Relaxed point defects in VMg3S4 (P-3m1)

Each is one defect in a periodic cell, named by the atoms that it adds and removes. Nearby atoms may have rearranged, and its site needn't be the most stable one. Unless it was free, the lattice is the bulk crystal's, which may come from another functional.

One V vacancy (Mg63S84V20, net moment 22.2 μB), relaxed in r2SCAN+rVV10:
167
Lattice="-9.1651 -3.1749 0 7.3321 -6.3498 0 0 0 35.2687" pbc="T T T"
V -0.027 -6.405 0.003
V -5.559 -3.179 0.004
V -1.806 -3.12 -0.003
V 1.8 -3.126 0.007
S -3.663 -4.233 1.338
S -1.835 -7.367 1.411
S 1.851 -7.407 1.358
S -7.293 -4.257 1.433
S -0.006 -4.247 1.361
S 3.659 -4.226 1.356
S -1.865 -1.072 1.404
V -0.002 -8.465 2.648
V -0.008 -2.114 2.646
V -5.479 -5.29 2.673
V -1.845 -5.291 2.686
V 1.834 -5.294 2.674
V 5.505 -5.292 2.653
V -3.654 -2.127 2.677
S 0.005 -6.347 4.137
S 3.663 -6.349 4.137
S -5.501 -3.179 4.147
S 1.837 -3.181 4.133
S 0.001 0 4.133
S -3.659 -6.355 4.152
S -1.83 -3.168 4.151
Mg -1.828 -7.413 5.642
Mg 1.837 -7.409 5.644
Mg -7.332 -4.235 5.637
Mg -3.666 -4.232 5.649
Mg 0.005 -4.235 5.645
Mg 3.663 -4.235 5.644
Mg -1.83 -1.054 5.641
S 0.002 -8.467 7.139
S -5.498 -5.293 7.141
S -1.83 -5.292 7.14
S 1.835 -5.293 7.143
S 5.5 -5.293 7.14
S -3.664 -2.116 7.142
S 0.004 -2.117 7.139
Mg -3.664 -6.35 8.639
Mg 0.001 -6.351 8.64
Mg 3.668 -6.351 8.641
Mg -5.498 -3.175 8.64
Mg -1.83 -3.175 8.639
Mg 1.835 -3.175 8.64
Mg 0.002 -0.001 8.639
S -1.832 -7.409 10.138
S 1.834 -7.409 10.139
S -7.331 -4.233 10.139
S -3.664 -4.234 10.138
S 0.002 -4.233 10.139
S 3.668 -4.234 10.139
S -1.831 -1.059 10.139
Mg 0.001 -8.467 11.638
Mg -5.497 -5.292 11.638
Mg -1.832 -5.292 11.638
Mg 1.834 -5.292 11.638
Mg 5.5 -5.292 11.638
Mg -3.665 -2.117 11.638
Mg 0.001 -2.117 11.638
S -3.665 -6.35 13.137
S 0.001 -6.35 13.137
S 3.667 -6.35 13.137
S -5.498 -3.175 13.137
S -1.832 -3.175 13.137
S 1.834 -3.175 13.137
S 0.001 0 13.137
Mg -1.832 -7.408 14.636
Mg 1.834 -7.408 14.636
Mg -7.331 -4.233 14.636
Mg -3.665 -4.233 14.636
Mg 0.001 -4.233 14.636
Mg 3.667 -4.233 14.636
Mg -1.832 -1.059 14.636
S 0 -8.467 16.135
S -5.499 -5.292 16.135
S -1.833 -5.292 16.135
S 1.833 -5.292 16.135
S 5.499 -5.292 16.135
S -3.666 -2.117 16.135
S 0 -2.117 16.135
Mg -3.666 -6.35 17.634
Mg 0 -6.35 17.634
Mg 3.666 -6.35 17.634
Mg -5.499 -3.175 17.634
Mg -1.833 -3.175 17.634
Mg 1.833 -3.175 17.634
Mg 0 0 17.634
S -1.833 -7.408 19.133
S 1.833 -7.408 19.133
S -7.332 -4.233 19.133
S -3.666 -4.233 19.134
S 0 -4.233 19.133
S 3.666 -4.233 19.133
S -1.833 -1.058 19.133
Mg -0.001 -8.466 20.633
Mg -5.5 -5.291 20.633
Mg -1.834 -5.291 20.633
Mg 1.832 -5.291 20.632
Mg 5.498 -5.291 20.633
Mg -3.667 -2.116 20.633
Mg -0.001 -2.116 20.632
S -3.667 -6.349 22.132
S -0.001 -6.349 22.132
S 3.665 -6.349 22.132
S -5.5 -3.174 22.132
S -1.834 -3.175 22.132
S 1.832 -3.175 22.132
S -0.001 0 22.132
Mg -1.834 -7.408 23.631
Mg 1.832 -7.407 23.631
Mg -7.333 -4.233 23.631
Mg -3.667 -4.233 23.631
Mg -0.001 -4.233 23.631
Mg 3.664 -4.233 23.631
Mg -1.834 -1.058 23.63
S -0.002 -8.466 25.13
S -5.501 -5.291 25.13
S -1.835 -5.291 25.13
S 1.831 -5.291 25.13
S 5.498 -5.291 25.13
S -3.667 -2.116 25.129
S -0.001 -2.116 25.13
Mg -3.668 -6.35 26.628
Mg -0.003 -6.349 26.63
Mg 3.665 -6.349 26.629
Mg 7.33 -6.349 26.629
Mg -5.501 -3.174 26.627
Mg -1.834 -3.174 26.628
Mg 1.831 -3.175 26.63
S -1.837 -7.408 28.13
S 1.831 -7.409 28.126
S -7.333 -4.232 28.129
S -3.668 -4.232 28.126
S -0.003 -4.232 28.129
S 3.665 -4.232 28.128
S -1.835 -1.058 28.13
Mg -0.003 -8.471 29.627
Mg -5.496 -5.289 29.625
Mg -1.838 -5.29 29.624
Mg 1.833 -5.293 29.62
Mg 5.499 -5.29 29.632
Mg -3.67 -2.115 29.625
Mg -0.005 -2.112 29.627
S -0.003 -6.357 31.118
S -3.67 -6.344 31.135
S 3.668 -6.345 31.122
S -5.496 -3.175 31.132
S -1.838 -3.178 31.131
S 1.826 -3.17 31.117
S -0.001 0 31.136
V -1.825 -7.41 32.622
V 1.821 -7.398 32.592
V -7.338 -4.233 32.616
V -3.667 -4.231 32.594
V 0.012 -4.234 32.582
V 3.645 -4.235 32.595
V -1.831 -1.06 32.621
S 5.46 -5.267 33.836
S 0.032 -8.453 33.865
S -5.492 -5.299 33.912
S -1.827 -5.278 33.908
S 1.83 -5.291 33.931
S 0.002 -2.157 33.858
S -3.685 -2.117 33.91
V -3.633 -6.399 35.262
V 3.726 -6.345 35.265
